Relaxed point defects in SrGeO3 (Pm-3m)

Each is one defect in a periodic cell, named by the atoms that it adds and removes. Nearby atoms may have rearranged, and its site needn't be the most stable one. Unless it was free, the lattice is the bulk crystal's, which may come from another functional.

Ni in place of one Ge atom (Ge15NiO48Sr16, charge -2, atomic moments summing to 2 μB), loosely relaxed in r2SCAN:
80
Lattice="7.6058 7.6058 0 7.6058 0 -7.6058 0 7.6058 -7.6058" pbc="T T T"
Sr 7.649 7.647 -15.168
Sr 11.365 11.362 -15.164
Ni 9.506 9.505 -13.311
Ge 13.31 13.308 -13.311
Sr 7.65 7.649 -11.455
Sr 11.363 7.648 -11.454
Sr 7.649 11.361 -11.456
Sr 11.366 11.363 -11.456
Sr 7.592 3.811 -11.399
O 5.703 5.705 -11.405
Sr 3.814 7.592 -11.398
O 9.507 9.508 -11.301
O 5.705 3.805 -9.51
O 3.806 5.701 -9.507
Ge 5.704 5.702 -9.507
O 7.601 5.703 -9.51
Ge 9.507 5.703 -9.508
O 5.702 7.6 -9.505
O 9.507 7.59 -9.488
Ge 5.704 9.505 -9.508
O 7.592 9.504 -9.485
Ge 9.507 9.505 -9.498
O 11.421 9.507 -9.486
Ge 13.31 9.505 -9.508
O 9.506 11.42 -9.483
Ge 9.507 13.308 -9.507
Sr 3.815 3.813 -7.616
Sr 7.649 3.756 -7.56
O 5.706 5.7 -7.61
O 9.505 5.728 -7.619
Sr 3.757 7.647 -7.562
Sr 7.594 7.592 -7.618
Sr 11.42 7.591 -7.618
O 5.729 9.507 -7.619
O 9.507 9.502 -7.602
O 13.284 9.507 -7.619
Sr 7.592 11.418 -7.616
O 9.506 13.286 -7.619
Ge 5.693 1.9 -5.705
O 7.497 1.898 -5.706
O 5.677 3.813 -5.701
O 9.513 3.909 -5.705
Ge 1.901 5.691 -5.705
O 3.815 5.683 -5.706
Ge 5.704 5.702 -5.705
O 7.593 5.721 -5.704
Ge 9.507 5.713 -5.705
O 11.421 5.732 -5.705
O 1.895 7.495 -5.704
O 5.73 7.591 -5.708
O 9.502 7.611 -5.702
O 13.288 7.59 -5.707
O 3.911 9.504 -5.706
Ge 5.715 9.506 -5.705
O 7.613 9.508 -5.705
Ge 9.507 9.505 -5.705
O 11.4 9.5 -5.704
O 5.726 11.42 -5.702
O 9.51 11.399 -5.708
O 7.592 13.281 -5.704
O 5.68 1.896 -3.79
Sr 3.815 3.812 -3.794
O 1.901 5.674 -3.791
O 5.703 5.706 -3.8
O 9.507 5.724 -3.79
Sr 7.593 7.593 -3.792
O 5.727 9.502 -3.791
O 9.507 9.508 -3.809
Ge 1.901 1.899 -1.913
O 3.816 1.901 -1.924
O 1.9 3.814 -1.921
O 5.705 3.805 -1.905
O 3.806 5.701 -1.901
Ge 5.703 5.703 -1.902
O 7.601 5.701 -1.903
O 5.703 7.6 -1.899
O 9.508 7.59 -1.927
O 7.592 9.505 -1.924
O 1.901 1.896 -0.109
O 5.704 5.699 -0.005

Ni in place of one Ge atom (Ge15NiO48Sr16), relaxed in r2SCAN:
80
Lattice="7.6058 7.6058 0 7.6058 0 -7.6058 0 7.6058 -7.6058" pbc="T T T"
Sr 7.625 7.626 -15.189
Sr 11.395 11.39 -15.194
Ni 9.512 9.507 -13.312
Ge 13.314 13.31 -13.311
O 9.442 7.603 -13.24
O 7.606 9.53 -13.227
O 13.282 11.411 -13.24
O 11.409 13.352 -13.245
Sr 7.609 3.81 -11.403
O 5.777 5.778 -11.412
Sr 3.812 7.601 -11.403
Sr 7.627 7.624 -11.429
Sr 11.389 7.63 -11.432
O 5.639 9.436 -11.412
O 9.59 9.585 -11.409
Sr 7.634 11.387 -11.432
Sr 11.393 11.389 -11.434
O 9.555 7.602 -9.571
O 7.61 9.457 -9.575
O 13.358 11.405 -9.581
O 11.412 13.258 -9.579
Ge 5.707 5.704 -9.508
Ge 9.511 5.704 -9.508
Ge 5.708 9.507 -9.508
Ge 9.508 9.504 -9.501
Ge 13.314 9.507 -9.508
Ge 9.511 13.31 -9.508
O 9.466 3.807 -9.445
O 7.608 5.747 -9.441
O 5.654 7.609 -9.434
O 13.269 7.61 -9.438
O 3.807 9.558 -9.443
O 11.408 9.55 -9.437
O 9.461 11.408 -9.444
O 7.61 13.361 -9.436
O 5.773 1.97 -7.608
Sr 3.811 3.807 -7.613
Sr 7.633 3.778 -7.583
O 5.642 5.635 -7.606
O 1.972 5.764 -7.608
O 9.575 5.769 -7.605
Sr 3.784 7.628 -7.587
Sr 7.6 7.6 -7.61
Sr 11.415 7.597 -7.616
O 9.437 9.439 -7.607
O 5.778 9.579 -7.605
Sr 7.605 11.414 -7.613
O 5.639 13.236 -7.605
O 9.581 3.805 -5.778
O 7.609 5.66 -5.771
O 5.751 7.606 -5.775
O 13.344 7.604 -5.776
O 3.81 9.482 -5.792
O 11.412 9.464 -5.78
O 9.556 11.408 -5.775
O 7.612 13.268 -5.771
Ge 5.698 1.905 -5.709
Ge 1.912 5.696 -5.707
Ge 5.708 5.705 -5.706
Ge 9.505 5.712 -5.703
Ge 5.718 9.505 -5.702
Ge 9.511 9.508 -5.706
O 5.667 3.803 -5.636
O 3.808 5.748 -5.64
O 9.466 7.607 -5.638
O 7.609 9.549 -5.63
O 1.978 1.968 -3.805
Sr 3.813 3.808 -3.802
O 1.841 5.64 -3.805
O 9.443 5.647 -3.802
O 5.773 5.772 -3.805
Sr 7.604 7.601 -3.796
O 5.641 9.439 -3.803
O 5.762 3.799 -1.98
O 3.808 5.66 -1.969
O 9.561 7.606 -1.967
O 7.614 9.464 -1.972
Ge 1.908 1.905 -1.911
Ge 5.709 5.705 -1.903
O 1.825 1.824 -0.003

Ni in place of one Ge atom (Ge15NiO48Sr16, charge -1, atomic moments summing to 1 μB), loosely relaxed in r2SCAN:
80
Lattice="7.6058 7.6058 0 7.6058 0 -7.6058 0 7.6058 -7.6058" pbc="T T T"
Sr 7.616 7.644 -15.178
Sr 11.391 11.37 -15.174
Ni 9.503 9.503 -13.312
Ge 13.304 13.305 -13.312
O 9.438 7.594 -13.25
O 13.3 11.427 -13.229
O 11.395 13.337 -13.222
Sr 7.6 3.808 -11.4
O 9.417 5.637 -11.409
O 5.792 5.789 -11.408
Sr 7.619 7.639 -11.446
Sr 11.38 7.643 -11.435
O 9.578 9.57 -11.383
Sr 7.62 11.368 -11.445
Sr 11.386 11.366 -11.448
Sr 11.4 15.193 -11.401
O 9.529 7.592 -9.566
O 7.597 9.461 -9.603
O 13.336 11.406 -9.594
O 11.401 13.254 -9.606
O 9.474 3.809 -9.45
Ge 5.695 5.699 -9.509
Ge 9.501 5.701 -9.508
Ge 5.7 9.502 -9.508
Ge 9.496 9.503 -9.515
Ge 13.306 9.503 -9.508
Ge 9.501 13.307 -9.508
O 7.598 5.724 -9.423
O 5.653 7.596 -9.426
O 13.272 7.599 -9.426
O 3.802 9.547 -9.413
O 11.396 9.534 -9.437
O 9.456 11.411 -9.434
O 7.601 13.355 -9.41
O 5.737 1.975 -7.628
Sr 7.621 3.753 -7.581
O 5.612 5.622 -7.612
O 1.987 5.765 -7.61
O 9.583 5.762 -7.607
Sr 3.781 7.635 -7.573
Sr 7.6 7.591 -7.618
Sr 11.406 7.587 -7.62
O 9.414 9.437 -7.611
O 5.822 9.579 -7.624
Sr 7.596 11.415 -7.613
Sr 11.407 11.409 -7.618
O 9.566 3.805 -5.77
O 7.603 5.623 -5.792
O 5.798 7.58 -5.779
O 13.307 7.579 -5.787
O 11.397 9.447 -5.795
O 3.909 9.461 -5.775
O 9.558 11.407 -5.775
O 7.609 13.276 -5.793
Ge 5.676 1.903 -5.702
Ge 1.902 5.71 -5.706
Ge 5.699 5.7 -5.706
Ge 9.498 5.689 -5.702
Ge 5.722 9.499 -5.709
Ge 9.501 9.502 -5.706
O 7.488 1.936 -5.635
O 5.601 3.82 -5.628
O 3.796 5.777 -5.619
O 9.445 7.598 -5.64
O 7.606 9.558 -5.615
O 5.573 1.819 -3.786
O 1.985 1.964 -3.802
Sr 3.796 3.812 -3.794
O 9.407 5.634 -3.8
O 5.787 5.777 -3.799
Sr 7.602 7.6 -3.791
O 5.658 9.425 -3.783
O 5.746 3.803 -1.989
O 3.797 5.674 -1.988
O 9.548 7.596 -1.976
O 7.608 9.471 -1.973
Ge 1.902 1.897 -1.898
Ge 5.7 5.7 -1.902
O 1.821 1.832 -0.03
O 5.606 5.611 -0.004

One interstitial H atom (Ge8HO24Sr8), relaxed in r2SCAN with the lattice free:
41
Lattice="7.7108 0.0003 0 0.0002 7.64 0 0 0 7.7022" pbc="T T T"
O 1.934 1.916 0.008
O 5.784 1.916 0.008
O 2.055 0.021 1.919
O 5.662 0.022 1.919
O 0.005 1.82 1.919
Ge 2.044 1.895 1.919
Ge 5.673 1.895 1.919
O 3.859 2.1 1.919
H 0 2.788 1.919
O 1.703 3.788 1.919
O 6.016 3.787 1.919
O 3.859 5.576 1.919
Ge 1.917 5.721 1.919
Ge 5.8 5.721 1.919
O 0.003 5.889 1.919
O 1.934 1.916 3.831
O 5.784 1.916 3.831
O 1.933 5.737 3.844
O 5.785 5.737 3.843
Sr 0.003 0.009 3.876
Sr 3.858 3.847 3.888
Sr 3.859 7.617 3.87
Sr 0.004 3.901 3.976
O 1.898 0.013 5.77
O 5.819 0.012 5.77
Ge 1.941 1.915 5.77
O 3.859 1.886 5.77
Ge 5.777 1.915 5.77
O 0.003 1.961 5.77
O 1.965 3.835 5.77
O 5.752 3.835 5.77
O 0.003 5.731 5.77
Ge 1.944 5.757 5.77
O 3.859 5.78 5.77
Ge 5.774 5.757 5.77
Sr 0.004 3.901 7.565
Sr 0.003 0.009 7.664
Sr 3.858 3.847 7.652
O 1.933 5.737 7.697
O 5.785 5.737 7.697
Sr 3.859 7.617 7.671
